Relaxed structures: F-43m GaAs(110) on I-42d ZnGeAs2(110)

2 cells of GaAs(110) on 1 of ZnGeAs2(110), with [1-1-2] along [1-11]; the film is strained by +0.1% and −1.2% in the plane and +0.5% along its normal. The learned potential PET-MAD placed the film on the substrate, for up to three pairs of terminations. DFT then relaxed up to 6 Å on each side of the interface, with the rest of the substrate held and the rest of the film rigid, and the same atoms of each slab alone.

The interface (48 As, 24 Ga, 12 Ge and 12 Zn atoms), relaxed in r2SCAN+rVV10:
96
Lattice="6.8673 0 0 -2.2105 6.5018 0 0 0 60.48" pbc="T T F"
As 1.345 3.976 6.915
As 5.852 0.654 7.149
Zn -0.749 3.065 7.688
Ge 1.511 6.154 7.711
Zn 2.263 3.311 9.137
Ge -2.172 6.493 9.245
As 2.325 0.848 9.261
As 4.605 4.05 9.286
As 1.192 4.051 11.249
As 5.754 0.795 11.27
Ge 5.752 3.236 11.273
Zn 1.238 6.501 11.283
Zn 0 0 13.267
As 2.3 0.815 13.27
Ge 2.328 3.251 13.267
As 4.626 4.062 13.265
Ge 3.434 0 15.267
As 5.731 0.811 15.269
Zn -1.105 3.251 15.267
As 1.195 4.066 15.264
Ge 0 0 17.266
As 2.297 0.811 17.264
Zn 2.328 3.251 17.266
As 4.629 4.066 17.269
Zn 3.434 0 19.266
As 5.734 0.815 19.263
Ge -1.105 3.251 19.266
As 1.192 4.062 19.268
Zn 0 0 21.265
As 2.3 0.815 21.267
Ge 2.328 3.251 21.265
As 4.626 4.062 21.262
Ge 3.434 0 23.264
As 5.731 0.811 23.267
Zn -1.105 3.251 23.264
As 1.195 4.066 23.262
As 2.299 0.815 25.25
Ge 0.006 0.007 25.256
Zn 2.33 3.254 25.267
As 4.633 4.072 25.276
Zn 3.425 0.019 27.25
As 5.728 0.811 27.242
Ge -1.087 3.244 27.262
As 1.204 4.078 27.276
Zn 0.029 0.073 29.242
As 2.326 0.798 29.249
As 4.613 4.104 29.246
Ge 2.317 3.197 29.26
As 5.764 0.788 31.249
Ga 5.751 3.198 31.247
As 1.191 4.1 31.248
Ga 3.462 0.077 31.259
As 4.647 4.086 33.245
Ga -0.008 0.028 33.263
As 2.3 0.813 33.272
Ga 2.351 3.25 33.255
Ga 3.444 0.017 35.269
As 5.741 0.827 35.273
Ga -1.099 3.265 35.258
As 1.206 4.077 35.253
Ga 0.007 0.014 37.268
As 2.309 0.826 37.268
Ga 2.336 3.265 37.268
As 4.637 4.077 37.268
Ga 3.441 0.014 39.275
As 5.742 0.826 39.275
Ga -1.098 3.265 39.275
As 1.203 4.077 39.275
Ga 0.007 0.014 41.283
As 2.309 0.826 41.283
Ga 2.336 3.265 41.283
As 4.637 4.077 41.283
Ga 3.441 0.014 43.291
As 5.742 0.826 43.291
Ga -1.098 3.265 43.291
As 1.203 4.077 43.291
Ga 0.007 0.014 45.298
As 2.309 0.826 45.298
Ga 2.336 3.265 45.298
As 4.637 4.077 45.298
Ga 3.441 0.014 47.306
As 5.742 0.826 47.306
Ga -1.098 3.265 47.306
As 1.203 4.077 47.306
Ga 0.02 0.006 49.294
As 2.329 0.812 49.329
Ga 2.348 3.257 49.294
As 4.657 4.062 49.329
As 5.737 0.831 51.298
As 1.198 4.082 51.298
Ga 3.43 0.024 51.405
Ga -1.109 3.275 51.405
Ga 2.667 3.022 52.895
Ga -1.872 6.272 52.895
As 2.464 0.709 53.573
As 4.793 3.96 53.573

The strained slab of F-43m GaAs(110) alone (24 As and 24 Ga atoms), relaxed in r2SCAN+rVV10:
48
Lattice="6.8673 0 0 -2.2105 6.5018 0 0 0 35.84" pbc="T T F"
As 5.9 0.709 6.637
As 1.361 3.962 6.636
Ga -0.765 3.025 7.304
Ga 1.562 6.275 7.306
Ga -0.002 0.026 8.805
Ga 2.327 3.277 8.803
As 2.306 0.832 8.903
As 4.635 4.082 8.903
Ga 3.453 0.014 10.911
As 5.763 0.818 10.877
Ga -1.086 3.265 10.911
As 1.224 4.068 10.876
Ga 0.008 0.021 12.9
As 2.309 0.833 12.9
Ga 2.336 3.272 12.9
As 4.637 4.084 12.9
Ga 3.441 0.021 14.907
As 5.743 0.833 14.907
Ga -1.097 3.272 14.907
As 1.204 4.084 14.907
Ga 0.008 0.021 16.915
As 2.309 0.833 16.915
Ga 2.336 3.272 16.915
As 4.637 4.084 16.915
Ga 3.441 0.021 18.922
As 5.743 0.833 18.922
Ga -1.097 3.272 18.922
As 1.204 4.084 18.922
Ga 0.008 0.021 20.93
As 2.309 0.833 20.93
Ga 2.336 3.272 20.93
As 4.637 4.084 20.93
Ga 3.441 0.021 22.937
As 5.743 0.833 22.937
Ga -1.097 3.272 22.937
As 1.204 4.084 22.937
Ga 0.02 0.013 24.926
Ga 2.349 3.264 24.926
As 2.329 0.819 24.961
As 4.657 4.069 24.961
As 5.737 0.838 26.93
As 1.198 4.088 26.93
Ga 3.431 0.031 27.036
Ga -1.108 3.282 27.036
Ga 2.667 3.029 28.527
Ga -1.872 6.279 28.527
As 2.465 0.716 29.204
As 4.793 3.967 29.204
